Relaxed structures: Ge/Zn0.5625Mg0.4375Se on Ge(110)

Each layer is strained to the substrate's lattice, and an alloy is one quasirandom cell.

Bulk Zn0.5625Mg0.4375Se, strained in its (110) plane (7 Mg, 16 Se and 9 Zn atoms), relaxed in r2SCAN+rVV10:
32
Lattice="7.9903 0 0 0 11.3 0 0 0 8.3154" pbc="T T T"
Se 6.043 4.289 1.039
Mg 3.968 5.725 1.049
Se 1.985 9.851 1.044
Se 1.942 4.21 1.097
Zn 0.027 5.699 1.066
Se 5.998 9.914 1.104
Zn 0.02 11.286 1.069
Zn 3.969 11.283 1.071
Se 0.054 1.323 3.123
Se 3.942 1.4 3.064
Zn 1.966 2.817 3.097
Mg 6.022 2.849 3.115
Se 0.003 7.062 3.11
Se 3.993 7.176 3.115
Zn 1.964 8.517 3.107
Zn 6.025 8.513 3.095
Se 1.951 4.195 5.123
Se 6.052 9.858 5.121
Se 6.038 4.278 5.206
Zn 0.03 5.696 5.169
Mg 3.967 5.729 5.187
Se 1.948 9.795 5.201
Zn 0.029 11.265 5.168
Mg 3.982 11.298 5.189
Se 7.978 1.239 7.271
Se 3.986 1.334 7.347
Mg 1.944 2.818 7.278
Mg 6.02 2.829 7.289
Se 0.068 6.984 7.281
Se 3.951 7.13 7.279
Zn 1.961 8.51 7.295
Mg 6.049 8.527 7.278

A superlattice of the two layers (64 Ge, 14 Mg, 32 Se and 18 Zn atoms), relaxed in r2SCAN:
128
Lattice="7.9903 0 0 0 11.3 0 0 0 32.6114" pbc="T T T"
Ge 5.992 4.319 0.944
Ge 1.983 9.936 0.948
Ge 1.994 4.304 0.955
Ge 5.992 9.936 0.95
Ge 7.979 0.024 1.142
Ge 0.005 5.691 1.148
Ge 3.992 0.012 1.153
Ge 3.987 5.689 1.172
Ge 0 1.627 3.004
Ge 3.986 1.616 3.013
Ge 1.996 3.033 3.032
Ge 5.987 3.03 3.016
Ge 3.995 7.27 3.032
Ge 7.982 7.276 3.016
Ge 1.994 8.668 3.034
Ge 5.987 8.685 3.041
Ge 3.993 0.185 5.008
Ge 7.985 0.185 4.997
Ge 1.994 4.417 5.04
Ge 5.986 4.408 5.031
Ge 3.993 5.827 5.012
Ge 7.983 5.824 5.002
Ge 1.994 10.077 5.027
Ge 5.989 10.074 5.042
Ge 3.991 1.597 7.009
Ge 7.987 1.596 7.002
Ge 1.993 3.009 7.037
Ge 5.99 3.007 7.03
Ge 7.986 7.246 7
Ge 3.992 7.251 7.001
Ge 1.992 8.661 7.021
Ge 5.991 8.661 7.034
Ge 3.992 0.179 9.005
Ge 7.989 0.183 9
Ge 1.996 4.424 9.03
Ge 5.989 4.426 9.019
Ge 3.992 5.836 8.992
Ge 7.989 5.835 9.003
Ge 1.993 10.066 9.025
Ge 5.992 10.069 9.033
Ge 3.995 1.594 10.998
Ge 7.989 1.603 10.991
Ge 2 3.009 11.029
Ge 5.989 3.01 11.014
Ge 3.994 7.233 10.991
Ge 7.989 7.236 11.007
Ge 1.998 8.647 11.024
Ge 5.99 8.647 11.028
Ge 3.998 0.195 12.998
Ge 7.989 0.197 12.983
Ge 2.003 4.436 13.029
Ge 5.989 4.435 13.009
Ge 0 5.841 13.015
Ge 3.996 5.858 13.004
Ge 1.994 10.096 13.005
Ge 5.998 10.087 13.013
Ge 1.992 2.851 14.908
Ge 6 2.85 14.88
Ge 2.007 8.538 14.891
Ge 5.991 8.531 14.903
Ge 0 1.452 15.071
Ge 3.997 1.465 15.083
Ge 0.01 7.15 15.078
Ge 3.993 7.148 15.069
Se 6.074 4.134 17.003
Zn 0.024 5.678 16.963
Se 6 9.809 17.049
Zn 0.018 11.277 16.964
Zn 3.984 11.28 16.964
Se 1.918 4.078 17.08
Mg 3.98 5.57 17.075
Se 1.997 9.789 17.059
Zn 6.035 8.346 19.039
Se 0.057 1.137 19.143
Se 3.952 1.241 19.081
Zn 1.962 2.621 19.071
Mg 6.04 2.649 19.08
Se 0.002 6.891 19.116
Se 3.999 7.018 19.133
Zn 1.96 8.343 19.082
Se 1.955 4.037 21.074
Se 6.042 4.106 21.148
Se 6.045 9.695 21.069
Zn 0.028 5.53 21.156
Mg 3.975 5.551 21.177
Se 1.947 9.627 21.172
Zn 0.026 11.094 21.172
Mg 3.974 11.123 21.17
Mg 1.965 2.654 23.22
Mg 6.026 2.659 23.23
Zn 1.97 8.328 23.247
Mg 6.041 8.357 23.221
Se 0 1.087 23.251
Se 3.996 1.17 23.31
Se 0.062 6.824 23.253
Se 3.957 6.945 23.269
Se 1.947 4.045 25.342
Se 6.044 4.118 25.288
Zn 0.027 5.527 25.336
Se 1.991 9.678 25.306
Zn 0.025 11.111 25.342
Zn 3.97 11.112 25.34
Mg 3.973 5.549 25.362
Se 5.999 9.746 25.351
Se 3.945 1.229 27.332
Zn 1.968 2.64 27.323
Mg 6.027 2.664 27.337
Zn 6.026 8.34 27.331
Se 0.056 1.147 27.396
Se 0.004 6.895 27.372
Se 3.997 7.001 27.423
Zn 1.969 8.341 27.361
Se 1.953 4.032 29.326
Se 6.033 4.115 29.404
Zn 0.029 5.514 29.419
Se 6.039 9.682 29.351
Zn 0.031 11.062 29.425
Mg 3.962 11.099 29.426
Mg 3.962 5.546 29.489
Se 1.947 9.598 29.45
Se 7.988 1.144 31.495
Mg 1.966 2.744 31.513
Mg 6.017 2.743 31.527
Se 0.08 6.863 31.52
Mg 6.027 8.373 31.518
Se 3.991 1.214 31.563
Se 3.922 6.948 31.627
Zn 1.963 8.466 31.659
